Relaxed structures: Fm-3m Cs2PbCl6(111) on P63/mmc MoTe2(0001)

1 cell of Cs2PbCl6(111) on 4 of MoTe2(0001), with [1-10] along [11-20]; the film is strained by −3.4% and −3.4% in the plane and +2.1% along its normal. The learned potential PET-MAD placed the film on the substrate, for up to three pairs of terminations. DFT then relaxed up to 6 Å on each side of the interface, with the rest of the substrate held and the rest of the film rigid, and the same atoms of each slab alone.

The interface (24 Cl, 8 Cs, 16 Mo, 4 Pb and 32 Te atoms), relaxed in r2SCAN+rVV10:
84
Lattice="7.0916 0 0 -3.5458 6.1415 0 0 0 64" pbc="T T F"
Te 1.768 1.024 7.275
Te 5.314 1.024 7.275
Te -0.005 4.094 7.275
Te 3.541 4.094 7.275
Mo -0.007 2.048 9.064
Mo 3.539 2.048 9.064
Mo -1.78 5.119 9.064
Mo 1.766 5.119 9.064
Te 1.767 1.024 10.858
Te 5.313 1.024 10.858
Te -0.006 4.094 10.858
Te 3.54 4.094 10.858
Te 0 2.047 14.336
Te 3.546 2.047 14.336
Te -1.773 5.118 14.336
Te 1.773 5.118 14.336
Mo 1.773 1.024 16.131
Mo 5.319 1.024 16.131
Mo 0 4.094 16.131
Mo 3.546 4.094 16.131
Te 0 2.047 17.927
Te 3.546 2.047 17.927
Te -1.773 5.118 17.927
Te 1.773 5.118 17.927
Te 1.773 1.024 21.456
Te 5.319 1.024 21.456
Te 0 4.094 21.456
Te 3.546 4.094 21.456
Mo 0 2.047 23.251
Mo 3.546 2.047 23.251
Mo -1.773 5.118 23.251
Mo 1.773 5.118 23.251
Te 1.773 1.024 25.047
Te 5.319 1.024 25.047
Te 0 4.094 25.047
Te 3.546 4.094 25.047
Te 0.001 2.048 28.513
Te 3.552 2.048 28.513
Te -1.77 5.12 28.503
Te 1.776 5.123 28.513
Mo 1.777 1.02 30.299
Mo 5.323 1.026 30.311
Mo -0.002 4.1 30.299
Mo 3.555 4.1 30.299
Te 0.009 2.053 32.09
Te 3.545 2.052 32.09
Te -1.77 5.121 32.102
Te 1.776 5.115 32.09
Cl -1.77 3.114 35.359
Cl -3.516 6.138 35.363
Cl -0.025 6.136 35.361
Cs 1.776 3.083 35.572
Pb 5.32 1.036 36.845
Cl 0.004 2.064 38.36
Cl 3.543 2.061 38.361
Cl 1.775 5.126 38.361
Cs -1.773 5.131 38.484
Cs 5.315 1.039 41.421
Cl 1.75 1.036 41.471
Cl 0.003 4.127 41.475
Cl 3.558 4.095 41.476
Pb -1.775 5.135 42.97
Cl 3.527 0.035 44.468
Cl -1.757 3.092 44.469
Cs 1.769 3.088 44.52
Cl 3.537 6.138 44.465
Cs -1.776 5.133 47.539
Cl 0.012 2.048 47.594
Cl 3.549 2.08 47.594
Cl 1.75 5.131 47.59
Pb 1.771 3.088 49.089
Cl 1.789 1.045 50.588
Cs 5.314 1.041 50.639
Cl -0.008 4.09 50.584
Cl 3.527 4.13 50.586
Cs 1.771 3.088 53.632
Cl -0.003 0.021 53.74
Cl 3.543 0.009 53.739
Cl -1.781 3.091 53.734
Pb 5.313 1.043 55.241
Cl 0.01 2.081 56.702
Cl 3.519 2.074 56.704
Cs -1.774 5.135 56.712
Cl 1.771 5.121 56.712

The strained slab of Fm-3m Cs2PbCl6(111) alone (24 Cl, 8 Cs and 4 Pb atoms), relaxed in r2SCAN+rVV10:
36
Lattice="7.0916 0 0 -3.5458 6.1415 0 0 0 34.56" pbc="T T F"
Cl 0.016 0.012 6.627
Cl 3.514 0.011 6.623
Cl -1.783 3.126 6.63
Cs 1.765 3.096 6.638
Pb 5.309 1.048 8.07
Cl -0.011 2.07 9.585
Cl 3.534 2.067 9.583
Cl 1.763 5.139 9.58
Cs -1.783 5.138 9.693
Cl 1.746 1.038 12.72
Cs 5.312 1.041 12.669
Cl -0.001 4.129 12.723
Cl 3.555 4.097 12.724
Pb -1.779 5.137 14.218
Cl 3.524 0.037 15.716
Cl -1.76 3.094 15.717
Cl 3.534 6.139 15.714
Cs 1.765 3.09 15.768
Cl 0.009 2.05 18.843
Cl 3.545 2.082 18.842
Cs -1.78 5.135 18.788
Cl 1.746 5.133 18.838
Pb 1.767 3.09 20.337
Cl 1.786 1.047 21.836
Cl -0.012 4.092 21.832
Cl 3.524 4.131 21.834
Cs 5.311 1.043 21.887
Cs 1.768 3.09 24.88
Cl -0.006 0.023 24.988
Cl 3.539 0.011 24.988
Cl -1.784 3.093 24.982
Pb 5.309 1.045 26.489
Cl 0.006 2.083 27.95
Cl 3.516 2.076 27.952
Cs -1.778 5.136 27.96
Cl 1.768 5.123 27.96
